Relaxed crystal structures

K2InCl4F (P4/mmm), relaxed in r2SCAN+rVV10:
{"group": "P4/mmm", "cell": {"a": 7.131, "c": 4.225}, "sites": [["K", "2e", 0, 0.5, 0.5], ["In", "1a", 0, 0, 0], ["Cl", "4j", 0.2467, 0.2467, 0], ["F", "1b", 0, 0, 0.5]]}

KBaMgF5 (P4/nmm), relaxed in r2SCAN+rVV10:
{"group": "P4/nmm", "origin": 2, "cell": {"a": 3.982, "c": 14.674}, "sites": [["K", "2c", 0.25, 0.25, 0.4078], ["Ba", "2c", 0.25, 0.25, 0.1117], ["Mg", "2c", 0.25, 0.25, 0.7187], ["F", "2a", 0.75, 0.25, 0], ["F", "2c", 0.25, 0.25, 0.8507], ["F", "2c", 0.25, 0.25, 0.5846], ["F", "4f", 0.75, 0.25, 0.2781]]}

KSrMgF5 (P4/nmm), relaxed in r2SCAN+rVV10:
{"group": "P4/nmm", "origin": 2, "cell": {"a": 3.907, "c": 14.28}, "sites": [["K", "2c", 0.25, 0.25, 0.4053], ["Sr", "2c", 0.25, 0.25, 0.1015], ["Mg", "2c", 0.25, 0.25, 0.727], ["F", "2a", 0.75, 0.25, 0], ["F", "2c", 0.25, 0.25, 0.8618], ["F", "2c", 0.25, 0.25, 0.5879], ["F", "4f", 0.75, 0.25, 0.2691]]}

KBe2F5 (I41), relaxed in r2SCAN+rVV10:
{"group": "I4_1", "cell": {"a": 8.872, "c": 6.223}, "sites": [["K", "4a", 0, 0, 0.5], ["Be", "8b", -0.143, 0.0899, 0.0044], ["F", "4a", 0, 0, -0.0718], ["F", "8b", -0.0902, 0.2564, 0.0469], ["F", "8b", -0.2114, 0.0231, 0.2004]]}

KBe2F5 (I-42m), relaxed in r2SCAN+rVV10:
{"group": "I-42m", "cell": {"a": 7.461, "c": 8.979}, "sites": [["K", "4d", 0, 0.5, 0.25], ["Be", "8i", 0.1293, 0.1293, 0.1059], ["F", "8i", 0.2406, 0.2406, 0.2037], ["F", "8f", 0.2437, 0, 0], ["F", "4e", 0, 0, 0.1892]]}

BaBe4F10 (I-4), relaxed in r2SCAN+rVV10:
{"group": "I-4", "cell": {"a": 8.018, "c": 7.209}, "sites": [["Ba", "2c", 0, 0.5, 0.25], ["Be", "8g", 0.1202, 0.12, 0.1337], ["F", "8g", 0.2047, 0.2445, 0.2504], ["F", "8g", 0.2251, 0.0037, 0.0027], ["F", "4e", 0, 0, 0.2393]]}

KNaAlF5 (P4/mmm), relaxed in r2SCAN+rVV10:
{"group": "P4/mmm", "cell": {"a": 5.615, "c": 7.251}, "sites": [["K", "2e", 0, 0.5, 0.5], ["Na", "2f", 0, 0.5, 0], ["Al", "2g", 0, 0, 0.2452], ["F", "1a", 0, 0, 0], ["F", "1b", 0, 0, 0.5], ["F", "8r", 0.2245, 0.2245, 0.2412]]}
